Relaxed structures from a DFT study of a vacancy of O next to a vacancy of O in Si2N2O (Cmc21)

They can include metastable forms and reference structures, such as a clean host or a free molecule. Learned potentials proposed many of the starting structures, and made any amorphous part.

A periodic cell (N64O30Si64, charge -1, net moment 1 μB), relaxed in DD-r2SCAN (31.1% exact exchange):
158
Lattice="-4.4162 -8.2106 -9.6588 4.4162 8.2106 -9.6588 13.2486 2.7369 0" pbc="T T T"
N 1.927 -0.678 -17.666
N 6.36 2.056 -17.657
N 11.319 2.058 -17.655
O 8.841 1.118 -17.121
O 13.249 3.873 -17.135
Si 1.563 0.813 -16.899
Si 7.27 0.812 -16.896
Si 10.411 0.819 -16.896
Si 11.687 3.556 -16.899
N 2.557 -2.076 -15.273
N 1.944 0.658 -15.239
N 6.873 0.662 -15.241
N 10.781 0.658 -15.233
N 2.468 3.408 -15.245
N 6.364 3.408 -15.244
N 11.332 3.389 -15.231
O 4.411 1.613 -14.734
O 8.84 4.354 -14.709
O 0.057 -1.157 -14.614
O 8.759 -1.125 -14.626
Si 1.659 -0.869 -14.466
Si 7.158 -0.862 -14.466
Si 10.344 -0.835 -14.469
Si 2.846 1.908 -14.493
Si 5.976 1.91 -14.494
Si 11.719 1.882 -14.468
Si 10.416 4.636 -14.485
Si 7.266 4.654 -14.49
N 2.658 -3.447 -12.794
N 6.174 -3.447 -12.796
N 2.177 -0.695 -12.836
N 6.648 -0.692 -12.833
N 10.778 -0.688 -12.82
N 11.258 2.045 -12.825
N 2.478 2.062 -12.829
N 6.343 2.063 -12.83
N 6.887 4.801 -12.829
N 10.817 4.79 -12.825
N 15.189 7.535 -12.825
O 0.044 -4.308 -12.327
O 8.769 1.003 -12.329
O 13.299 3.719 -12.35
O 4.413 3.877 -12.307
O 8.834 6.59 -12.334
Si -1.521 -4.64 -12.077
Si 1.624 -4.615 -12.087
Si 3.198 -1.935 -12.088
Si 5.63 -1.936 -12.088
Si 1.637 0.762 -12.089
Si 7.182 0.767 -12.082
Si 10.352 0.8 -12.071
Si 11.716 3.526 -12.081
Si 2.849 3.558 -12.075
Si 5.978 3.559 -12.076
Si 7.262 6.307 -12.087
Si 10.404 6.29 -12.082
N -1.927 -4.786 -10.414
N 1.928 -4.788 -10.405
N 6.907 -4.784 -10.407
N 2.561 -2.053 -10.417
N 6.265 -2.058 -10.418
N 1.951 0.669 -10.412
N 6.862 0.669 -10.408
N 10.742 0.685 -10.405
N 2.478 3.414 -10.412
N 6.356 3.416 -10.416
N 11.347 3.411 -10.415
N 6.903 6.161 -10.422
N 10.778 6.152 -10.421
N 11.312 8.889 -10.412
N 15.186 8.892 -10.409
O -0.005 -6.616 -9.894
O 4.413 -3.943 -9.855
O 0.017 -1.164 -9.906
O 8.804 -1.152 -9.903
O 4.412 1.622 -9.875
O 8.843 4.334 -9.94
O 4.415 7.066 -9.906
O 13.257 7.08 -9.889
Si -1.569 -6.294 -9.666
Si 1.562 -6.29 -9.664
Si 2.86 -3.556 -9.658
Si 5.967 -3.56 -9.657
Si 1.595 -0.849 -9.682
Si 7.222 -0.85 -9.682
Si 10.37 -0.827 -9.665
Si 2.844 1.915 -9.653
Si 11.702 1.906 -9.655
Si 10.408 4.644 -9.68
Si 7.28 4.654 -9.679
Si 5.975 7.393 -9.671
Si 11.69 7.39 -9.662
Si 14.822 7.392 -9.656
Si 16.103 10.136 -9.666
Si 5.98 1.923 -9.646
N -1.944 -6.155 -8
N 2.465 -3.407 -7.994
N 6.349 -3.419 -7.987
N 1.92 -0.667 -8
N 6.881 -0.682 -8.002
N 10.763 -0.682 -8.002
N 2.461 2.071 -7.993
N 6.369 2.071 -7.988
N 11.316 2.064 -7.992
N 6.909 4.8 -8.024
N 10.76 4.796 -8.022
N 11.322 7.529 -8.001
N 15.219 7.538 -7.998
O 8.833 6.626 -7.581
O -0.004 -4.35 -7.475
O 8.834 1.124 -7.486
O 4.402 -1.606 -7.446
O 4.453 3.854 -7.367
O 13.215 3.876 -7.366
Si 7.282 6.298 -7.272
Si 10.382 6.294 -7.271
Si -1.571 -4.656 -7.249
Si 1.565 -4.655 -7.247
Si 2.829 -1.906 -7.241
Si 5.972 -1.918 -7.24
Si 1.547 0.831 -7.23
Si 7.268 0.815 -7.25
Si 10.399 0.822 -7.246
Si 2.87 3.562 -7.222
Si 6.047 3.575 -7.195
Si 11.627 3.573 -7.196
N 2.434 -2.063 -5.578
N 6.365 -2.072 -5.579
N 1.997 0.674 -5.582
N 6.896 0.672 -5.584
N 10.772 0.674 -5.582
N 2.422 3.409 -5.579
N 6.57 3.441 -5.569
N 11.102 3.438 -5.571
N 10.686 6.133 -5.612
O 8.833 -1.138 -5.058
O -0.045 -1.004 -5.094
O 4.468 1.738 -5.088
Si 1.536 -0.801 -4.833
Si 7.268 -0.822 -4.831
Si 10.398 -0.82 -4.829
Si 2.885 1.932 -4.829
Si 6.055 1.975 -4.835
Si 11.617 1.975 -4.834
Si 7.62 4.707 -4.793
Si 10.046 4.703 -4.795
N 1.906 -0.669 -3.165
N 6.894 -0.676 -3.169
N 2.508 2.059 -3.161
N 6.372 2.068 -3.16
N 11.304 2.07 -3.158
O 8.835 1.122 -2.652
O 13.212 3.921 -2.68
Si 1.529 0.848 -2.427
Si 7.268 0.825 -2.416
Si 10.401 0.827 -2.414
Si 11.632 3.601 -2.431
N 1.913 0.691 -0.762

A periodic cell (N64O30Si64, charge +2), relaxed in r2SCAN:
158
Lattice="-4.4423 -8.2515 -9.7119 4.4423 8.2515 -9.7119 13.327 2.7505 0" pbc="T T T"
N 6.357 2.086 -17.758
N 1.956 -0.673 -17.746
N 11.378 2.081 -17.742
O 13.376 3.904 -17.155
O 8.849 1.183 -17.125
Si 1.64 0.85 -16.988
Si 7.261 0.855 -16.978
Si 10.439 0.851 -16.973
Si 11.79 3.584 -16.976
N 2.531 -2.072 -15.325
N 2.162 0.7 -15.337
N 6.725 0.702 -15.334
N 10.878 0.691 -15.315
N 2.596 3.441 -15.323
N 6.288 3.446 -15.318
N 11.382 3.44 -15.316
O 0.061 -1.054 -14.821
O 8.839 -1.027 -14.835
O 8.862 4.312 -14.833
Si 1.642 -0.776 -14.634
Si 7.254 -0.771 -14.634
Si 10.438 -0.8 -14.57
Si 11.789 1.943 -14.567
Si 3.138 1.956 -14.567
Si 5.747 1.958 -14.566
Si 7.292 4.652 -14.569
Si 10.431 4.664 -14.567
N 2.448 -3.458 -12.902
N 6.447 -3.46 -12.902
N 10.786 -0.678 -12.889
N 1.985 -0.639 -12.922
N 6.92 -0.638 -12.921
N 2.612 2.064 -12.895
N 6.274 2.07 -12.895
N 11.422 2.064 -12.889
N 6.956 4.809 -12.89
N 10.819 4.809 -12.894
N 15.241 7.543 -12.894
O -0.009 -4.325 -12.383
O 8.862 1.194 -12.411
O 13.357 3.922 -12.413
O 4.438 3.996 -12.378
O 8.892 6.666 -12.399
Si 1.533 -4.754 -12.129
Si -1.594 -4.664 -12.144
Si 2.33 -2.02 -12.099
Si 6.571 -2.022 -12.101
Si 10.443 0.85 -12.148
Si 1.602 0.903 -12.14
Si 7.289 0.911 -12.142
Si 2.886 3.6 -12.127
Si 5.992 3.607 -12.13
Si 11.775 3.59 -12.145
Si 7.326 6.326 -12.14
Si 10.458 6.324 -12.14
N -1.944 -4.807 -10.472
N 1.959 -4.828 -10.473
N 6.94 -4.84 -10.468
N 2.44 -2.066 -10.454
N 6.457 -2.068 -10.457
N 1.938 0.699 -10.465
N 6.942 0.702 -10.469
N 10.813 0.698 -10.474
N 2.502 3.439 -10.458
N 6.376 3.438 -10.463
N 11.406 3.446 -10.471
N 6.954 6.185 -10.464
N 10.817 6.187 -10.461
N 11.395 8.931 -10.464
N 15.26 8.929 -10.465
O 0.004 -6.647 -10.006
O 4.456 -3.831 -9.98
O -0.004 -1.155 -9.971
O 8.888 -1.142 -9.99
O 4.437 1.583 -9.961
O 8.887 4.325 -9.958
O 4.445 7.093 -9.951
O 13.323 7.081 -9.962
Si -1.564 -6.321 -9.728
Si 1.569 -6.343 -9.715
Si 2.878 -3.601 -9.697
Si 6.035 -3.605 -9.694
Si 1.539 -0.772 -9.666
Si 7.348 -0.768 -9.671
Si 10.463 -0.816 -9.718
Si 2.876 1.938 -9.696
Si 6 1.937 -9.702
Si 11.744 1.932 -9.717
Si 7.32 4.672 -9.713
Si 10.455 4.673 -9.717
Si 6.02 7.424 -9.709
Si 11.757 7.419 -9.707
Si 14.886 7.423 -9.702
Si 16.2 10.149 -9.695
N -1.905 -6.166 -8.052
N 2.519 -3.43 -8.037
N 6.424 -3.425 -8.042
N 1.955 -0.669 -8.022
N 6.948 -0.667 -8.024
N 10.802 -0.68 -8.041
N 2.5 2.083 -8.027
N 6.364 2.072 -8.029
N 11.386 2.065 -8.043
N 6.943 4.817 -8.036
N 10.829 4.817 -8.039
N 11.389 7.582 -8.029
N 15.241 7.589 -8.027
O -0.001 -4.292 -7.606
O 4.455 -1.6 -7.563
O 8.877 1.182 -7.539
O 4.426 3.934 -7.504
O 13.332 3.906 -7.538
O 8.892 6.662 -7.541
Si -1.556 -4.648 -7.303
Si 1.549 -4.65 -7.294
Si 2.889 -1.918 -7.273
Si 6.022 -1.921 -7.275
Si 1.574 0.846 -7.265
Si 7.312 0.849 -7.268
Si 10.444 0.832 -7.286
Si 2.851 3.601 -7.272
Si 5.996 3.587 -7.284
Si 11.762 3.574 -7.295
Si 7.325 6.328 -7.303
Si 10.459 6.329 -7.303
N 2.514 -2.072 -5.608
N 6.371 -2.072 -5.605
N 1.935 0.683 -5.597
N 6.953 0.674 -5.599
N 10.818 0.668 -5.615
N 2.454 3.437 -5.603
N 6.389 3.425 -5.61
N 11.389 3.419 -5.616
N 10.815 6.178 -5.613
O 0.006 -1.17 -5.114
O 8.903 -1.195 -5.139
O 4.432 1.616 -5.12
O 8.892 4.335 -4.997
Si 10.473 -0.859 -4.867
Si 1.576 -0.836 -4.854
Si 7.335 -0.85 -4.858
Si 2.859 1.93 -4.855
Si 6.006 1.904 -4.865
Si 11.762 1.894 -4.873
Si 7.31 4.663 -4.882
Si 10.475 4.66 -4.882
N 1.942 -0.69 -3.18
N 6.973 -0.705 -3.181
N 6.368 2.033 -3.185
N 11.392 2.028 -3.193
N 2.501 2.072 -3.178
O 8.883 1.175 -2.683
O 13.333 3.904 -2.668
Si 1.589 0.819 -2.426
Si 7.323 0.803 -2.427
Si 10.441 0.802 -2.43
Si 11.792 3.485 -2.416
N 1.941 0.686 -0.751

A periodic cell (N64O30Si64), relaxed in r2SCAN:
158
Lattice="-4.4423 -8.2515 -9.7119 4.4423 8.2515 -9.7119 13.327 2.7505 0" pbc="T T T"
N 6.273 2.082 -17.757
N 1.963 -0.664 -17.747
N 11.376 2.086 -17.743
O 13.397 3.912 -17.151
O 8.827 1.194 -17.141
Si 1.668 0.862 -16.973
Si 7.228 0.871 -16.971
Si 10.423 0.862 -16.976
Si 11.803 3.592 -16.979
N 2.51 -2.073 -15.322
N 2.162 0.694 -15.322
N 6.729 0.697 -15.322
N 10.868 0.698 -15.319
N 2.678 3.444 -15.318
N 6.203 3.444 -15.315
N 11.373 3.445 -15.318
O 8.841 -1.02 -14.855
O 0.052 -1.034 -14.838
O 8.832 4.306 -14.84
Si 1.641 -0.789 -14.573
Si 7.252 -0.787 -14.577
Si 10.431 -0.799 -14.573
Si 11.789 1.946 -14.568
Si 7.249 4.635 -14.587
Si 10.407 4.662 -14.573
Si 3.15 1.931 -14.546
Si 5.737 1.929 -14.544
N 2.501 -3.436 -12.894
N 6.38 -3.436 -12.894
N 1.968 -0.674 -12.891
N 6.932 -0.678 -12.893
N 10.788 -0.679 -12.893
N 2.597 2.061 -12.889
N 6.29 2.055 -12.887
N 11.411 2.066 -12.89
N 6.944 4.804 -12.897
N 10.809 4.809 -12.899
N 15.262 7.551 -12.9
O -0.011 -4.336 -12.423
O 4.446 -1.602 -12.374
O 8.863 1.194 -12.403
O 13.355 3.935 -12.403
O 4.444 3.974 -12.358
O 8.885 6.662 -12.394
Si -1.583 -4.666 -12.158
Si 1.558 -4.676 -12.156
Si 1.606 0.846 -12.154
Si 7.288 0.842 -12.152
Si 2.873 -1.929 -12.131
Si 6.019 -1.927 -12.133
Si 10.437 0.844 -12.143
Si 2.884 3.588 -12.127
Si 6.002 3.584 -12.127
Si 11.778 3.59 -12.15
Si 7.314 6.322 -12.147
Si 10.457 6.328 -12.147
N -1.927 -4.817 -10.481
N 1.919 -4.82 -10.481
N 6.911 -4.826 -10.469
N 2.488 -2.071 -10.461
N 6.398 -2.08 -10.463
N 1.95 0.691 -10.47
N 6.957 0.673 -10.466
N 10.817 0.689 -10.467
N 2.502 3.438 -10.455
N 6.396 3.426 -10.461
N 11.398 3.446 -10.474
N 6.937 6.185 -10.469
N 10.825 6.194 -10.469
N 11.402 8.941 -10.468
N 15.262 8.931 -10.469
O -0.001 -6.679 -10.05
O -0.003 -1.153 -9.963
O 8.889 4.349 -9.955
O 13.323 7.088 -9.951
O 4.453 1.597 -9.931
O 4.434 7.105 -9.942
O 4.406 -3.892 -9.846
O 8.915 -1.16 -9.845
Si -1.557 -6.333 -9.737
Si 1.554 -6.336 -9.737
Si 2.812 -3.584 -9.685
Si 6.001 -3.583 -9.691
Si 1.568 -0.817 -9.717
Si 7.323 -0.837 -9.695
Si 10.504 -0.83 -9.689
Si 2.878 1.927 -9.703
Si 6.032 1.914 -9.703
Si 11.753 1.932 -9.719
Si 7.316 4.676 -9.71
Si 10.461 4.682 -9.717
Si 6.01 7.429 -9.704
Si 11.755 7.432 -9.705
Si 14.892 7.427 -9.703
Si 16.184 10.174 -9.706
N -1.829 -6.169 -8.045
N 2.29 -3.432 -8.04
N 6.437 -3.427 -8.036
N 1.937 -0.668 -8.04
N 6.885 -0.679 -8.037
N 11.03 -0.68 -8.044
N 2.492 2.084 -8.033
N 6.423 2.072 -8.032
N 11.384 2.081 -8.043
N 6.935 4.825 -8.039
N 10.833 4.83 -8.043
N 11.374 7.594 -8.033
N 15.244 7.595 -8.026
O 4.393 -1.724 -7.555
O 8.924 1.031 -7.563
O 4.435 3.9 -7.518
O 13.325 3.921 -7.521
O 8.887 6.66 -7.534
Si -1.297 -4.669 -7.289
Si 1.292 -4.671 -7.287
Si 2.804 -1.953 -7.285
Si 5.985 -1.939 -7.282
Si 1.569 0.838 -7.281
Si 7.334 0.809 -7.283
Si 10.513 0.798 -7.288
Si 2.854 3.598 -7.277
Si 6.014 3.578 -7.281
Si 11.754 3.587 -7.283
Si 7.317 6.332 -7.285
Si 10.458 6.337 -7.287
N 2.472 -2.083 -5.608
N 6.352 -2.067 -5.603
N 1.943 0.68 -5.609
N 6.979 0.674 -5.604
N 10.842 0.665 -5.609
N 2.462 3.439 -5.605
N 6.387 3.428 -5.609
N 11.379 3.429 -5.611
N 10.823 6.179 -5.611
O -0.004 -1.152 -5.11
O 8.925 -1.215 -5.137
O 4.442 1.603 -5.12
O 8.885 4.335 -5.102
Si 7.348 -0.856 -4.865
Si 10.508 -0.873 -4.878
Si 1.567 -0.828 -4.854
Si 2.867 1.927 -4.86
Si 6.021 1.91 -4.864
Si 11.752 1.919 -4.856
Si 7.314 4.668 -4.856
Si 10.454 4.67 -4.856
N 1.936 -0.686 -3.181
N 6.969 -0.697 -3.189
N 2.494 2.067 -3.186
N 6.377 2.058 -3.187
N 11.386 2.06 -3.183
O 8.888 1.161 -2.689
O 13.317 3.905 -2.67
Si 1.563 0.827 -2.429
Si 7.32 0.823 -2.437
Si 10.454 0.816 -2.437
Si 11.745 3.573 -2.425
N 1.925 0.689 -0.751

A periodic cell (N64O30Si64, charge -1, net moment 1 μB), relaxed in r2SCAN:
158
Lattice="-4.4423 -8.2515 -9.7119 4.4423 8.2515 -9.7119 13.327 2.7505 0" pbc="T T T"
N 1.93 -0.684 -17.76
N 6.39 2.064 -17.751
N 11.394 2.066 -17.748
O 8.893 1.142 -17.224
O 13.328 3.911 -17.238
Si 1.57 0.819 -16.991
Si 7.315 0.819 -16.988
Si 10.471 0.825 -16.988
Si 11.758 3.576 -16.99
N 2.58 -2.083 -15.354
N 1.947 0.665 -15.32
N 6.922 0.668 -15.322
N 10.838 0.663 -15.314
N 2.492 3.428 -15.325
N 6.393 3.427 -15.324
N 11.407 3.407 -15.311
O 4.437 1.602 -14.824
O 8.892 4.357 -14.798
O 0.057 -1.179 -14.701
O 8.811 -1.147 -14.714
Si 2.864 1.916 -14.572
Si 6.009 1.918 -14.572
Si 7.311 4.675 -14.568
Si 10.476 4.657 -14.563
Si 1.667 -0.873 -14.545
Si 7.202 -0.866 -14.545
Si 10.404 -0.84 -14.548
Si 11.79 1.89 -14.546
N 2.676 -3.465 -12.861
N 6.207 -3.466 -12.864
N 2.184 -0.699 -12.904
N 6.693 -0.696 -12.902
N 10.835 -0.693 -12.887
N 2.501 2.071 -12.896
N 6.371 2.072 -12.897
N 11.332 2.053 -12.892
N 6.936 4.823 -12.896
N 10.874 4.812 -12.892
N 15.27 7.571 -12.892
O 0.043 -4.314 -12.403
O 8.82 1.024 -12.406
O 13.378 3.753 -12.427
O 4.439 3.916 -12.383
O 8.887 6.64 -12.41
Si 1.631 -4.637 -12.152
Si 3.219 -1.942 -12.153
Si 5.661 -1.944 -12.154
Si 1.646 0.768 -12.153
Si 7.307 6.34 -12.152
Si -1.529 -4.662 -12.142
Si 7.226 0.773 -12.147
Si 10.412 0.805 -12.136
Si 11.787 3.545 -12.146
Si 2.868 3.578 -12.14
Si 6.011 3.579 -12.141
Si 10.465 6.323 -12.147
N -1.931 -4.808 -10.468
N 1.932 -4.81 -10.459
N 6.955 -4.806 -10.461
N 2.582 -2.062 -10.47
N 6.296 -2.068 -10.471
N 1.955 0.675 -10.466
N 6.91 0.674 -10.462
N 10.798 0.69 -10.459
N 2.501 3.433 -10.466
N 6.385 3.435 -10.47
N 11.421 3.431 -10.469
N 6.951 6.194 -10.476
N 10.834 6.184 -10.475
N 11.387 8.936 -10.466
N 15.269 8.939 -10.463
O -0.004 -6.666 -9.958
O 0.017 -1.186 -9.969
O 8.856 -1.174 -9.967
O 8.895 4.338 -10.004
O 4.441 7.084 -9.97
O 13.335 7.097 -9.953
O 4.44 -3.98 -9.917
O 4.439 1.611 -9.938
Si -1.577 -6.327 -9.718
Si 1.569 -6.323 -9.716
Si 2.879 -3.576 -9.709
Si 6.001 -3.58 -9.708
Si 1.603 -0.856 -9.734
Si 7.266 -0.856 -9.734
Si 10.43 -0.833 -9.717
Si 2.862 1.923 -9.704
Si 6.014 1.931 -9.698
Si 11.773 1.913 -9.707
Si 7.325 4.675 -9.731
Si 10.467 4.666 -9.732
Si 6.009 7.429 -9.723
Si 11.761 7.426 -9.714
Si 14.908 7.427 -9.708
Si 16.201 10.184 -9.718
N 6.959 4.822 -8.064
N 10.815 4.818 -8.062
N -1.948 -6.188 -8.041
N 2.488 -3.427 -8.034
N 6.379 -3.439 -8.026
N 1.924 -0.673 -8.041
N 6.93 -0.688 -8.043
N 10.819 -0.687 -8.043
N 2.483 2.079 -8.034
N 6.399 2.079 -8.029
N 11.39 2.072 -8.033
N 11.397 7.564 -8.042
N 15.301 7.573 -8.039
O 8.885 6.679 -7.633
O -0.004 -4.353 -7.525
O 4.428 -1.595 -7.495
O 8.886 1.148 -7.537
O 4.48 3.891 -7.416
O 13.293 3.912 -7.416
Si -1.578 -4.678 -7.288
Si 1.572 -4.676 -7.286
Si 2.848 -1.914 -7.28
Si 6.006 -1.926 -7.279
Si 1.554 0.836 -7.269
Si 7.313 0.82 -7.288
Si 10.458 0.828 -7.285
Si 2.888 3.581 -7.261
Si 7.328 6.332 -7.311
Si 10.441 6.327 -7.31
Si 6.082 3.594 -7.233
Si 11.697 3.592 -7.235
N 2.457 -2.072 -5.605
N 6.395 -2.08 -5.606
N 2.001 0.679 -5.61
N 6.945 0.676 -5.612
N 10.827 0.679 -5.61
N 2.443 3.427 -5.607
N 6.602 3.459 -5.597
N 11.175 3.457 -5.598
N 10.741 6.167 -5.64
O 8.886 -1.163 -5.095
O -0.045 -1.027 -5.129
O 4.494 1.73 -5.124
Si 1.545 -0.807 -4.858
Si 7.314 -0.829 -4.856
Si 10.458 -0.827 -4.855
Si 2.903 1.94 -4.854
Si 6.09 1.983 -4.86
Si 11.688 1.982 -4.86
Si 7.668 4.729 -4.818
Si 10.102 4.725 -4.821
N 1.912 -0.674 -3.179
N 6.943 -0.681 -3.183
N 2.53 2.067 -3.176
N 6.401 2.076 -3.174
N 11.378 2.078 -3.172
O 8.887 1.147 -2.676
O 13.291 3.955 -2.703
Si 7.313 0.831 -2.428
Si 10.461 0.833 -2.426
Si 1.537 0.854 -2.439
Si 11.703 3.62 -2.443
N 1.917 0.696 -0.763
